Relaxed surfaces of HfSi2O6 (C2/c)

Miller indices refer to the conventional cell with roughly a = 9.8 Å, b = 9.0 Å, c = 5.3 Å, beta = 109.5°. A slab's termination, or an adsorbate's site, needn't be the most stable one. Unless it was free, the lattice is the bulk crystal's, which may come from another functional.

A (110) slab (4 Hf, 24 O and 8 Si atoms), relaxed in r2SCAN:
36
Lattice="5.3703 0 0 1.6292 6.5159 0 0 0 27.2871" pbc="T T F"
O 0.406 0.858 7.343
O 6.145 3.724 7.553
Hf 6.589 5.656 8.04
Si 5.906 2.244 8.232
O 4.947 6.482 8.576
O 4.497 2.293 9.082
O 1.822 2.06 9.23
Si 3.236 1.332 9.489
O 2.074 5.61 9.748
O 3.376 0.9 11.046
Si 2.03 4.96 11.224
O 6.029 4.109 11.336
O 3.355 4.061 11.386
Si 4.716 3.983 12.268
O 1.973 6.097 12.419
Hf 4.028 0.744 12.868
O 4.743 2.576 13.04
O 4.666 5.31 13.256
O 2.333 1.206 14.031
O 2.256 3.94 14.248
Hf 2.971 5.772 14.419
O 5.027 0.419 14.868
Si 2.284 2.533 15.019
O 3.645 2.455 15.901
O 0.971 2.407 15.951
Si 4.969 1.556 16.063
O 3.624 5.616 16.241
O 4.926 0.906 17.539
Si 3.764 5.184 17.798
O 5.178 4.456 18.057
O 2.503 4.223 18.205
O 2.052 0.034 18.711
Si 1.093 4.272 19.055
Hf 0.41 0.86 19.247
O 0.854 2.792 19.735
O 6.594 5.658 19.944

A (11-1) slab (6 Hf, 36 O and 12 Si atoms), relaxed in r2SCAN:
54
Lattice="6.7164 0 0 -0.8003 7.4707 0 0 0 28.2172" pbc="T T F"
O 0.422 3.722 7.626
O 1.825 7.164 8.209
Si -0.18 2.732 8.733
O 2.949 4.676 8.736
Hf 1.123 5.314 8.677
O 0.054 1.152 8.822
O 4.951 2.985 8.958
O 5.552 5.524 9.139
Si 4.352 4.407 9.434
Si 2.873 0.195 9.748
O 0.592 3.424 10.115
Hf 5.535 7.275 10.223
O 3.589 7.394 10.24
O 2.515 1.685 10.319
O 0.957 6.585 10.38
O 4.055 4.412 11.031
Si 1.342 2.407 11.175
O 0.299 1.228 11.647
O 5.57 6.211 12.119
O 1.807 3.193 12.504
Si 4.574 4.947 12.455
O 5.299 3.752 13.236
O 3.403 5.556 13.398
Hf 0.405 0.081 13.522
O 1.556 7.426 13.466
O 4.962 0.583 13.812
Si 1.654 3.07 14.132
Si 2.959 6.95 14.085
O 0.452 1.966 14.405
Hf 5.009 2.468 14.695
O 3.057 2.595 14.751
O 1.211 4.464 14.819
O 6.031 6.268 14.981
O 2.807 6.828 15.713
Si 0.039 5.073 15.762
O 5.76 3.809 16.098
O 5.115 1.322 16.571
Si 4.071 0.143 17.042
O 0.558 5.609 17.187
O 3.656 3.435 17.837
O 2.899 0.865 17.898
O 1.024 2.626 17.977
Hf 5.794 2.745 17.994
O 4.022 6.596 18.103
Si 2.541 2.354 18.47
Si 0.262 5.614 18.783
O 5.777 4.496 19.078
O -0.337 7.035 19.259
O 5.359 1.398 19.395
Hf 3.49 4.707 19.54
O 1.665 5.344 19.481
Si 4.793 7.288 19.484
O 2.789 2.856 20.008
O 4.191 6.298 20.591

A (100) slab (6 Hf, 36 O and 12 Si atoms), relaxed in r2SCAN:
54
Lattice="5.3703 0 0 0 9.1364 0 0 0 30.9083" pbc="T T F"
O 0.976 0.16 7.428
O 3.661 8.976 7.428
Si 4.968 0.379 8.253
Si 2.283 8.757 8.253
O 4.683 1.766 9.034
O 1.998 7.37 9.034
O 2.353 0.541 9.652
O 5.038 8.596 9.652
Hf 4.041 0.986 10.806
Hf 1.356 8.15 10.806
O 2.32 0.513 12.035
O 5.005 8.623 12.035
O 4.632 2.342 12.092
O 0.675 4.529 12.097
O 3.36 4.607 12.097
O 1.947 6.795 12.092
Si 4.687 3.848 12.636
Si 2.002 5.289 12.636
Si 2.283 0.71 13.67
Si 4.968 8.426 13.67
O 2.273 2.251 14.136
O 4.959 6.886 14.136
O 3.644 0.027 14.216
O 0.959 9.11 14.216
O 4.651 3.989 14.29
O 1.966 5.147 14.29
Hf 2.972 3.525 15.454
Hf 0.287 5.611 15.454
O 1.292 3.989 16.618
O 3.977 5.147 16.618
O 2.299 0.027 16.692
O 4.985 9.11 16.692
O 3.67 2.251 16.773
O 0.985 6.886 16.773
Si 3.66 0.71 17.238
Si 0.975 8.426 17.238
Si 1.257 3.848 18.273
Si 3.942 5.289 18.273
O 1.312 2.342 18.816
O 5.268 4.529 18.811
O 2.583 4.607 18.811
O 3.997 6.795 18.816
O 3.623 0.513 18.873
O 0.938 8.623 18.873
Hf 1.902 0.986 20.102
Hf 4.588 8.15 20.102
O 3.59 0.541 21.257
O 0.905 8.596 21.257
O 1.261 1.766 21.874
O 3.946 7.37 21.874
Si 0.975 0.379 22.655
Si 3.66 8.757 22.655
O 4.967 0.16 23.48
O 2.282 8.976 23.48
